Relaxed crystal structures

MoOBr2 (Immm), relaxed in r2SCAN+U+rVV10:
{"group": "Immm", "cell": {"a": 3.717, "b": 3.8, "c": 12.835}, "sites": [["Mo", "2a", 0, 0, 0], ["O", "2d", 0.5, 0, 0.5], ["Br", "4j", 0.5, 0, 0.1444]]}

CsMo2OBr5 (P4/mmm), relaxed in r2SCAN+U+rVV10:
{"group": "P4/mmm", "cell": {"a": 5.295, "c": 9.447}, "sites": [["Cs", "1d", 0.5, 0.5, 0.5], ["Mo", "2g", 0, 0, 0.1986], ["O", "1a", 0, 0, 0], ["Br", "1b", 0, 0, 0.5], ["Br", "4i", 0, 0.5, 0.2292]]}

WMoH2Br4 (C2/m), relaxed in r2SCAN+U:
{"group": "C2/m", "cell": {"a": 5.523, "b": 12.841, "c": 5.82, "beta": 90.1}, "sites": [["Mo", "2a", 0, 0, 0], ["W", "2c", 0, 0, 0.5], ["H", "4i", 0.2142, 0, 0.2523], ["Br", "8j", 0.768, 0.1374, 0.2504]]}

Mo2OBr4 (C2/m), relaxed in r2SCAN+U+rVV10:
{"group": "C2/m", "cell": {"a": 13.844, "b": 3.762, "c": 9.738, "beta": 136.55}, "sites": [["O", "2a", 0, 0, 0], ["Mo", "4i", 0.0856, 0, 0.9129], ["Br", "4i", 0.7694, 0, 0.1851], ["Br", "4i", 0.4217, 0, 0.646]]}

RuMoBr6 (Pmm2), relaxed in r2SCAN+U+rVV10:
{"group": "Pmm2", "cell": {"a": 6.057, "b": 11.32, "c": 6.538}, "sites": [["Mo", "2e", 0.2497, 0, 0.25], ["Ru", "2f", 0.2756, 0.5, 0.7572], ["Br", "1a", 0, 0, 0.926], ["Br", "2g", 0, 0.1629, 0.4106], ["Br", "1c", 0.5, 0, 0.5739], ["Br", "2h", 0.5, 0.1625, 0.0895], ["Br", "1d", 0.5, 0.5, 0.073], ["Br", "2h", 0.5, 0.3426, 0.5976], ["Br", "1b", 0, 0.5, 0.4617], ["Br", "2g", 0, 0.3527, 0.9063]]}

OsMoBr6 (Pmm2), relaxed in r2SCAN+U+rVV10:
{"group": "Pmm2", "cell": {"a": 6.059, "b": 11.323, "c": 6.546}, "sites": [["Mo", "2e", 0.2498, 0, 0.25], ["Os", "2f", 0.2762, 0.5, 0.7587], ["Br", "1a", 0, 0, 0.9264], ["Br", "2g", 0, 0.1628, 0.4107], ["Br", "1c", 0.5, 0, 0.5735], ["Br", "2h", 0.5, 0.1625, 0.0895], ["Br", "1d", 0.5, 0.5, 0.0771], ["Br", "2h", 0.5, 0.3412, 0.598], ["Br", "1b", 0, 0.5, 0.4643], ["Br", "2g", 0, 0.3531, 0.907]]}
